Relaxed structures: P-6m2 WC(11-20) on P-3m1 CaCd2P2(10-11)

7 cells of WC(11-20) on 3 of CaCd2P2(10-11), with [2-201] along [1-10-1]; the film is strained by +5.0% and −2.9% in the plane and −0.7% along its normal. The learned potential PET-MAD placed the film on the substrate, for up to three pairs of terminations. DFT then relaxed up to 6 Å on each side of the interface, with the rest of the substrate held and the rest of the film rigid, and the same atoms of each slab alone.

The interface (56 C, 21 Ca, 42 Cd, 42 P and 56 W atoms), relaxed in r2SCAN+rVV10:
217
Lattice="-6.4161 -7.9293 0 6.4161 -7.9293 0 0 0 46.08" pbc="T T F"
Cd 0.002 -13.773 6.653
Cd -2.137 -5.844 6.653
Cd 2.14 -5.844 6.653
P -2.136 -12.389 6.843
P 2.141 -12.389 6.843
P 0.002 -4.46 6.843
Ca -4.279 -10.36 7.28
Ca -0.002 -10.36 7.28
Ca 4.276 -10.36 7.28
P -2.141 -8.325 7.432
P 2.136 -8.325 7.432
P -0.002 -0.396 7.432
Cd -4.279 -7.15 8.319
Cd -0.001 -7.15 8.319
Cd 4.276 -7.15 8.319
Cd -2.138 -12.082 9.434
Cd 2.14 -12.082 9.434
Cd 0.001 -4.153 9.434
P 0.001 -10.742 10.188
P -2.138 -2.813 10.188
P 2.14 -2.813 10.188
Ca -2.139 -8.664 10.492
Ca 2.138 -8.664 10.492
Ca 0 -0.735 10.492
P -4.278 -6.576 10.829
P -0.001 -6.576 10.829
P 4.277 -6.576 10.829
Cd 0 -13.183 11.48
Cd -2.139 -5.253 11.48
Cd 2.139 -5.253 11.48
Cd -4.277 -10.321 12.761
Cd 0 -10.321 12.761
Cd 4.277 -10.321 12.761
P -2.139 -8.985 13.452
P 2.139 -8.985 13.452
P 0 -1.055 13.452
Ca -4.277 -6.922 13.758
Ca 0 -6.922 13.758
Ca 4.277 -6.922 13.758
P 0 -12.789 14.065
P -2.139 -4.86 14.065
P 2.139 -4.86 14.065
Cd -2.139 -11.452 14.755
Cd 2.139 -11.452 14.755
Cd 0 -3.523 14.755
Cd -2.139 -8.591 16.037
Cd 2.139 -8.591 16.037
Cd 0 -0.661 16.037
P -4.277 -7.254 16.727
P 0 -7.254 16.727
P 4.277 -7.254 16.727
Ca 0 -13.121 17.034
Ca -2.139 -5.192 17.034
Ca 2.139 -5.192 17.034
P -2.139 -11.058 17.34
P 2.139 -11.058 17.34
P 0 -3.129 17.34
Cd -4.277 -9.722 18.031
Cd 0 -9.722 18.031
Cd 4.277 -9.722 18.031
Cd -4.277 -6.86 19.312
Cd 0 -6.86 19.312
Cd 4.277 -6.86 19.312
P 0 -13.453 20.002
P -2.139 -5.524 20.002
P 2.139 -5.524 20.002
Ca -2.139 -11.39 20.309
Ca 2.139 -11.39 20.309
Ca 0 -3.461 20.309
P -4.277 -9.328 20.616
P 0 -9.328 20.616
P 4.277 -9.328 20.616
Cd -2.139 -7.991 21.306
Cd 2.139 -7.991 21.306
Cd 0 -0.062 21.306
Cd 0 -13.059 22.587
Cd -2.139 -5.13 22.587
Cd 2.139 -5.13 22.587
P -0.031 -3.768 23.139
P -2.094 -11.744 23.267
P 2.133 -11.752 23.382
Ca -4.318 -9.659 23.367
Ca 0 -9.598 23.474
Ca 4.285 -9.668 23.58
P -2.199 -7.547 23.813
P -0.064 -15.521 23.924
P 2.08 -7.539 24.031
Cd 4.256 -6.228 24.645
Cd -4.382 -6.214 24.679
Cd -0.144 -6.345 24.969
Cd 0.002 -3.594 25.717
Cd -1.735 -11.304 25.799
Cd 2.015 -10.878 25.881
P -4.277 -10.151 25.97
Ca -2.477 -8.132 26.524
Ca 0.155 -0.415 26.911
P 4.357 -10.297 26.981
Ca 2.93 -7.833 27.343
Cd -1.831 -5.151 27.29
P -1.685 -13.452 27.425
P -4.342 -6.131 27.381
P 0.128 -8.134 27.713
Cd 0.397 -11.913 27.812
P 1.292 -5.631 27.853
Cd -3.572 -10.866 28.131
W -0.532 -14.256 29.496
W 4.039 -10.81 29.458
W 1.254 -9.646 29.535
W -4.176 -7.386 29.498
W 3.157 -5.269 29.522
W 0.369 -4.048 29.548
C 2.137 -11.545 29.619
W -1.421 -8.536 29.552
C -6.096 -8.212 29.556
C 3.94 -7.193 29.631
C 1.182 -6.021 29.607
C -1.558 -4.818 29.594
C -0.62 -10.473 29.658
C -3.349 -9.268 29.653
C 1.161 -13.984 30.887
C -1.578 -12.877 30.896
W 0.401 -11.918 30.896
W -2.368 -10.789 30.889
C 2.999 -9.473 30.91
W 4.985 -8.519 30.901
C 0.243 -8.319 30.941
W 2.24 -7.413 30.925
C -2.507 -7.17 30.916
W -0.539 -6.248 30.922
W -3.278 -5.097 30.897
C 2.074 -3.826 30.91
C -0.688 -2.648 30.883
W 1.306 -1.713 30.875
W -0.519 -14.184 32.373
C 2.075 -11.731 32.37
W 4.063 -10.777 32.379
C -0.685 -10.599 32.362
W 1.307 -9.655 32.383
C -3.429 -9.466 32.361
W -1.442 -8.521 32.389
W -4.191 -7.377 32.372
C 3.915 -7.208 32.385
C 1.155 -6.069 32.376
W 3.148 -5.123 32.376
C -1.603 -4.924 32.373
W 0.395 -3.983 32.372
C 0.247 -0.406 32.358
C 1.155 -13.997 33.82
C -1.592 -12.864 33.819
W 0.394 -11.919 33.807
W -2.36 -10.786 33.805
C 2.989 -9.468 33.825
W 4.981 -8.52 33.811
C 0.24 -8.332 33.83
W 2.229 -7.387 33.814
C -2.512 -7.199 33.823
W -0.525 -6.25 33.811
W -3.275 -5.118 33.808
C 2.071 -3.803 33.817
C -0.671 -2.671 33.817
W 1.311 -1.722 33.804
W -0.522 -14.183 35.274
C 2.072 -11.733 35.267
W 4.061 -10.785 35.274
C -0.678 -10.6 35.267
W 1.311 -9.652 35.274
C -3.428 -9.467 35.267
W -1.438 -8.52 35.274
W -4.188 -7.387 35.274
C 3.905 -7.202 35.267
C 1.155 -6.069 35.267
W 3.145 -5.121 35.274
C -1.595 -4.936 35.267
W 0.395 -3.989 35.274
C 0.238 -0.405 35.267
C 1.154 -13.998 36.705
C -1.596 -12.865 36.705
W 0.397 -11.91 36.703
W -2.353 -10.777 36.703
C 2.987 -9.466 36.705
W 4.98 -8.512 36.703
C 0.238 -8.334 36.705
W 2.23 -7.379 36.703
C -2.512 -7.201 36.705
W -0.52 -6.246 36.703
W -3.27 -5.113 36.703
C 2.071 -3.803 36.705
C -0.679 -2.67 36.705
W 1.313 -1.715 36.703
W -0.521 -14.176 38.197
C 2.078 -11.718 38.168
W 4.062 -10.778 38.197
C -0.671 -10.585 38.168
W 1.313 -9.645 38.197
C -3.421 -9.452 38.168
W -1.437 -8.512 38.197
W -4.187 -7.38 38.197
C 3.912 -7.187 38.168
C 1.162 -6.054 38.168
W 3.146 -5.114 38.197
C -1.588 -4.921 38.168
W 0.396 -3.981 38.197
C 0.245 -0.39 38.168
C 1.205 -13.877 39.455
C -1.545 -12.744 39.455
W 0.363 -12.002 39.483
W -2.387 -10.87 39.483
C 3.038 -9.346 39.455
W 4.946 -8.604 39.483
C 0.288 -8.213 39.455
W 2.196 -7.471 39.483
C -2.461 -7.08 39.455
W -0.554 -6.338 39.483
W -3.304 -5.206 39.483
C 2.122 -3.682 39.455
C -0.628 -2.549 39.455
W 1.279 -1.807 39.483

The strained slab of P-6m2 WC(11-20) alone (56 C and 56 W atoms), relaxed in r2SCAN+rVV10:
112
Lattice="-6.4161 -7.9293 0 6.4161 -7.9293 0 0 0 23.04" pbc="T T F"
W -0.576 -14.244 6.551
C 2.103 -11.579 6.584
W 4.007 -10.846 6.551
C -0.647 -10.446 6.584
W 1.257 -9.713 6.551
C -3.396 -9.313 6.584
W -1.493 -8.581 6.551
C -6.146 -8.18 6.584
W -4.242 -7.448 6.551
C 3.936 -7.048 6.584
C 1.187 -5.915 6.584
W 3.09 -5.182 6.551
C -1.563 -4.782 6.584
W 0.341 -4.05 6.551
C 1.144 -13.954 7.881
C -1.606 -12.821 7.881
W 0.373 -11.893 7.881
W -2.377 -10.76 7.881
C 2.977 -9.423 7.881
W 4.956 -8.494 7.881
C 0.227 -8.29 7.881
W 2.206 -7.362 7.881
C -2.522 -7.157 7.881
W -0.544 -6.229 7.881
W -3.293 -5.096 7.881
C 2.06 -3.759 7.881
C -0.689 -2.626 7.881
W 1.29 -1.698 7.881
W -0.542 -14.158 9.355
C 2.051 -11.708 9.353
W 4.041 -10.76 9.355
C -0.698 -10.575 9.353
W 1.291 -9.627 9.355
C -3.448 -9.442 9.353
W -1.459 -8.494 9.355
W -4.208 -7.361 9.355
C 3.884 -7.177 9.353
C 1.135 -6.044 9.353
W 3.124 -5.096 9.355
C -1.615 -4.911 9.353
W 0.374 -3.963 9.355
C 0.218 -0.38 9.353
C 1.135 -13.976 10.799
C -1.615 -12.844 10.799
W 0.371 -11.897 10.788
W -2.378 -10.764 10.788
C 2.968 -9.445 10.799
W 4.954 -8.499 10.788
C 0.218 -8.313 10.799
W 2.204 -7.366 10.788
C -2.531 -7.18 10.799
W -0.545 -6.233 10.788
W -3.295 -5.101 10.788
C 2.052 -3.782 10.799
C -0.698 -2.649 10.799
W 1.288 -1.702 10.788
C 2.05 -11.711 12.244
C -0.7 -10.579 12.244
C -3.45 -9.446 12.244
C 3.883 -7.18 12.244
C 1.133 -6.048 12.244
C -1.617 -4.915 12.244
C 0.216 -0.384 12.244
W -0.544 -14.162 12.252
W 4.039 -10.764 12.252
W 1.289 -9.631 12.252
W -1.46 -8.498 12.252
W -4.21 -7.366 12.252
W 3.123 -5.1 12.252
W 0.373 -3.967 12.252
C 1.132 -13.976 13.683
C -1.618 -12.844 13.683
W 0.375 -11.889 13.68
W -2.375 -10.756 13.68
C 2.965 -9.445 13.683
W 4.958 -8.49 13.68
C 0.216 -8.312 13.683
W 2.208 -7.357 13.68
C -2.534 -7.18 13.683
W -0.542 -6.225 13.68
W -3.292 -5.092 13.68
C 2.049 -3.781 13.683
C -0.701 -2.649 13.683
W 1.291 -1.694 13.68
C 2.056 -11.696 15.146
C -0.693 -10.564 15.146
C -3.443 -9.431 15.146
C 3.89 -7.165 15.146
C 1.14 -6.033 15.146
C -1.61 -4.9 15.146
C 0.223 -0.369 15.146
W -0.543 -14.155 15.175
W 4.04 -10.757 15.175
W 1.291 -9.624 15.175
W -1.459 -8.491 15.175
W -4.209 -7.358 15.175
W 3.124 -5.093 15.175
W 0.374 -3.96 15.175
C 1.183 -13.855 16.433
C -1.567 -12.723 16.433
C 3.016 -9.324 16.433
C 0.266 -8.192 16.433
C -2.483 -7.059 16.433
C 2.1 -3.661 16.433
C -0.65 -2.528 16.433
W 0.341 -11.981 16.461
W -2.409 -10.848 16.461
W 4.924 -8.583 16.461
W 2.174 -7.45 16.461
W -0.576 -6.317 16.461
W -3.326 -5.184 16.461
W 1.257 -1.786 16.461
